Relaxed structures: P-3m1 La2O3(0001) on P42/mnm MgF2(110)

6 cells of La2O3(0001) on 4 of MgF2(110), with [1-100] along [1-10]; the film is strained by +2.8% and −4.6% in the plane and +1.5% along its normal. The learned potential PET-MAD placed the film on the substrate, for up to three pairs of terminations. DFT then relaxed up to 6 Å on each side of the interface, with the rest of the substrate held and the rest of the film rigid, and the same atoms of each slab alone.

The interface (96 F, 36 La, 48 Mg and 54 O atoms), relaxed in r2SCAN+rVV10:
234
Lattice="0 6.4861 0 -12.1067 0 0 0 0 50.4" pbc="T T F"
F -9.083 0.006 6.735
F -6.056 0.006 6.735
F -3.029 0.006 6.735
F -0.003 0.006 6.735
Mg -10.595 0.001 7.886
Mg -7.568 0.001 7.886
Mg -4.542 0.001 7.886
Mg -1.515 0.001 7.886
F -10.592 2.018 7.934
F -7.565 2.018 7.934
F -4.538 2.018 7.934
F -1.512 2.018 7.934
F -10.591 4.469 7.922
F -7.565 4.469 7.922
F -4.538 4.469 7.922
F -1.511 4.469 7.922
Mg -12.105 3.244 8.141
Mg -9.078 3.244 8.141
Mg -6.052 3.244 8.141
Mg -3.025 3.244 8.141
F -9.082 6.482 9.292
F -6.055 6.482 9.292
F -3.029 6.482 9.292
F -0.002 6.482 9.292
F -9.08 3.248 10.048
F -6.053 3.248 10.048
F -3.027 3.248 10.048
F 0 3.248 10.048
Mg -9.08 0 11.264
Mg -6.053 0 11.264
Mg -3.026 0 11.264
Mg 0 0 11.264
F -10.593 1.288 11.297
F -7.566 1.288 11.297
F -4.54 1.288 11.297
F -1.513 1.288 11.297
Mg -10.593 3.245 11.345
Mg -7.567 3.245 11.345
Mg -4.54 3.245 11.345
Mg -1.513 3.245 11.345
F -10.593 5.201 11.303
F -7.566 5.201 11.303
F -4.539 5.201 11.303
F -1.513 5.201 11.303
F -9.08 3.243 12.595
F -6.053 3.243 12.595
F -3.027 3.243 12.595
F 0 3.243 12.595
F -9.08 0 13.279
F -6.053 0 13.279
F -3.027 0 13.279
F 0 0 13.279
Mg -10.593 0 14.559
Mg -7.567 0 14.559
Mg -4.54 0 14.559
Mg -1.513 0 14.559
F -10.593 1.963 14.559
F -7.567 1.963 14.559
F -4.54 1.963 14.559
F -1.513 1.963 14.559
Mg -9.08 3.243 14.559
Mg -6.053 3.243 14.559
Mg -3.027 3.243 14.559
Mg 0 3.243 14.559
F -10.593 4.523 14.559
F -7.567 4.523 14.559
F -4.54 4.523 14.559
F -1.513 4.523 14.559
F -9.08 0 15.838
F -6.053 0 15.838
F -3.027 0 15.838
F 0 0 15.838
F -9.08 3.243 16.522
F -6.053 3.243 16.522
F -3.027 3.243 16.522
F 0 3.243 16.522
Mg -9.08 0 17.802
Mg -6.053 0 17.802
Mg -3.027 0 17.802
Mg 0 0 17.802
F -10.593 1.28 17.802
F -7.567 1.28 17.802
F -4.54 1.28 17.802
F -1.513 1.28 17.802
Mg -10.593 3.243 17.802
Mg -7.567 3.243 17.802
Mg -4.54 3.243 17.802
Mg -1.513 3.243 17.802
F -10.593 5.206 17.802
F -7.567 5.206 17.802
F -4.54 5.206 17.802
F -1.513 5.206 17.802
F -9.08 3.243 19.081
F -6.053 3.243 19.081
F -3.027 3.243 19.081
F 0 3.243 19.081
F -9.08 0 19.765
F -6.053 0 19.765
F -3.027 0 19.765
F 0 0 19.765
Mg -4.577 0.003 21.027
Mg -9.065 3.24 21.043
Mg -3.032 3.236 21.038
Mg -0.002 3.244 21.025
F -1.527 4.51 21.018
Mg -1.495 6.47 21.001
Mg -7.56 0.007 21.126
F -10.597 1.959 21.083
F -7.543 1.966 21.062
F -4.55 1.965 21.068
F -1.515 1.951 21.061
Mg -6.053 3.254 21.075
F -10.585 4.516 21.058
F -7.553 4.534 21.06
F -4.542 4.526 21.057
Mg -10.576 6.479 21.118
F -3.035 6.466 22.23
F -9.053 0.016 22.408
F -6.012 0.021 22.439
F -0.053 6.394 22.356
F -3.042 3.239 23.007
F -9.015 3.252 22.994
F -0.05 3.278 22.972
F -6.032 3.315 23.075
Mg -3.036 0.004 24.076
F -10.705 1.247 24.16
Mg -10.594 3.181 24.175
F -10.501 5.132 24.248
F -1.546 1.189 24.336
Mg -1.507 3.147 24.272
Mg -4.513 3.304 24.339
F -1.679 5.13 24.336
F -4.421 1.328 24.352
F -7.569 1.392 24.399
Mg -7.57 3.354 24.369
Mg -12.096 6.319 24.374
Mg -9.119 0.1 24.52
F -7.546 5.297 24.5
F -4.476 5.274 24.514
Mg -6.051 0.142 24.579
F -12.076 3.138 25.527
F -9.192 3.178 25.549
F -2.961 3.181 25.6
F -5.979 3.309 25.683
O -0.045 6.019 26.276
O -9.399 0.292 26.479
O -5.886 0.399 26.534
La -10.145 4.816 27.438
La -1.789 5.001 27.415
La -11.736 1.454 27.575
La -7.89 1.668 27.628
La -4.115 1.651 27.682
O -7.999 4.04 27.841
La -5.944 4.941 27.814
O -1.897 0.816 28.153
O -3.649 3.823 28.204
O -0.387 3.599 28.345
O -9.928 2.458 28.927
O -5.94 2.587 29.036
O -11.306 6.12 29.085
O -4.429 6.316 29.144
O -7.719 6.418 29.283
La -1.844 0.805 30.637
La -11.829 4.061 30.62
La -7.909 4.05 30.593
La -3.946 4.116 30.631
La -9.845 0.788 30.686
La -5.94 0.839 30.732
O -1.829 5.05 31.13
O -11.98 1.818 31.279
O -3.761 1.893 31.276
O -5.926 4.983 31.346
O -7.923 1.922 31.431
O -9.858 4.984 31.365
O -9.91 0.856 33.154
O -5.875 0.856 33.154
O -1.839 0.856 33.154
O -11.928 4.098 33.154
O -7.893 4.098 33.154
O -3.857 4.098 33.154
La -11.928 1.85 33.825
La -7.892 1.85 33.825
La -3.857 1.85 33.825
La -9.91 5.093 33.825
La -5.874 5.093 33.825
La -1.839 5.093 33.825
O -9.911 2.988 35.349
O -5.875 2.988 35.349
O -1.84 2.988 35.349
O -11.928 6.231 35.349
O -7.893 6.231 35.349
O -3.857 6.231 35.349
La -9.91 0.883 36.877
La -5.874 0.883 36.877
La -1.839 0.883 36.877
La -11.927 4.127 36.877
La -7.892 4.127 36.877
La -3.856 4.127 36.877
O -11.928 1.877 37.545
O -7.892 1.877 37.545
O -3.857 1.877 37.545
O -9.91 5.12 37.545
O -5.874 5.12 37.545
O -1.839 5.12 37.545
O -9.909 0.912 39.31
O -5.874 0.912 39.31
O -1.838 0.912 39.31
O -11.927 4.155 39.31
O -7.891 4.155 39.31
O -3.856 4.155 39.31
La -11.93 1.907 39.997
La -7.895 1.907 39.997
La -3.859 1.907 39.997
La -9.913 5.15 39.997
La -5.877 5.15 39.997
La -1.841 5.15 39.997
O -9.908 3.095 41.517
O -5.872 3.095 41.517
O -1.837 3.095 41.517
O -11.926 6.339 41.517
O -7.89 6.339 41.517
O -3.854 6.339 41.517
La -9.915 1.115 43.093
La -5.88 1.115 43.093
La -1.844 1.115 43.093
La -11.933 4.359 43.093
La -7.897 4.359 43.093
La -3.862 4.359 43.093
O -11.931 2.113 43.73
O -7.896 2.113 43.73
O -3.86 2.113 43.73
O -9.914 5.356 43.73
O -5.878 5.356 43.73
O -1.842 5.356 43.73

The strained slab of P-3m1 La2O3(0001) alone (36 La and 54 O atoms), relaxed in r2SCAN+rVV10:
90
Lattice="0 6.4861 0 -12.1067 0 0 0 0 30.24" pbc="T T F"
O -9.903 0.646 6.774
O -5.867 0.646 6.774
O -1.832 0.646 6.774
O -11.921 3.889 6.774
O -7.885 3.889 6.774
O -3.849 3.889 6.774
La -11.921 1.65 7.401
La -7.885 1.65 7.401
La -3.85 1.65 7.401
La -9.903 4.893 7.401
La -5.867 4.893 7.401
La -1.832 4.893 7.401
O -9.903 2.885 8.947
O -5.867 2.885 8.947
O -1.832 2.885 8.947
O -11.921 6.129 8.947
O -7.885 6.129 8.947
O -3.849 6.129 8.947
La -9.904 0.818 10.464
La -5.869 0.818 10.464
La -1.833 0.818 10.464
La -11.922 4.061 10.464
La -7.886 4.061 10.464
La -3.851 4.061 10.464
O -11.922 1.819 11.137
O -7.886 1.819 11.137
O -3.851 1.819 11.137
O -9.904 5.062 11.137
O -5.868 5.062 11.137
O -1.833 5.062 11.137
O -9.904 0.854 12.925
O -5.869 0.854 12.925
O -1.833 0.854 12.925
O -11.922 4.097 12.925
O -7.887 4.097 12.925
O -3.851 4.097 12.925
La -11.922 1.848 13.595
La -7.886 1.848 13.595
La -3.851 1.848 13.595
La -9.904 5.091 13.595
La -5.868 5.091 13.595
La -1.833 5.091 13.595
O -9.905 2.987 15.119
O -5.869 2.987 15.119
O -1.833 2.987 15.119
O -11.922 6.23 15.119
O -7.887 6.23 15.119
O -3.851 6.23 15.119
La -9.903 0.882 16.648
La -5.868 0.882 16.648
La -1.832 0.882 16.648
La -11.921 4.125 16.648
La -7.886 4.125 16.648
La -3.85 4.125 16.648
O -11.922 1.875 17.316
O -7.886 1.875 17.316
O -3.85 1.875 17.316
O -9.904 5.119 17.316
O -5.868 5.119 17.316
O -1.833 5.119 17.316
O -9.903 0.91 19.081
O -5.868 0.91 19.081
O -1.832 0.91 19.081
O -11.921 4.153 19.081
O -7.885 4.153 19.081
O -3.85 4.153 19.081
La -11.924 1.905 19.767
La -7.889 1.905 19.767
La -3.853 1.905 19.767
La -9.906 5.148 19.767
La -5.871 5.148 19.767
La -1.835 5.148 19.767
O -9.902 3.094 21.287
O -5.866 3.094 21.287
O -1.831 3.094 21.287
O -11.919 6.337 21.287
O -7.884 6.337 21.287
O -3.848 6.337 21.287
La -9.909 1.114 22.863
La -5.874 1.114 22.863
La -1.838 1.114 22.863
La -11.927 4.357 22.863
La -7.891 4.357 22.863
La -3.856 4.357 22.863
O -11.925 2.112 23.5
O -7.89 2.112 23.5
O -3.854 2.112 23.5
O -9.907 5.355 23.5
O -5.872 5.355 23.5
O -1.836 5.355 23.5
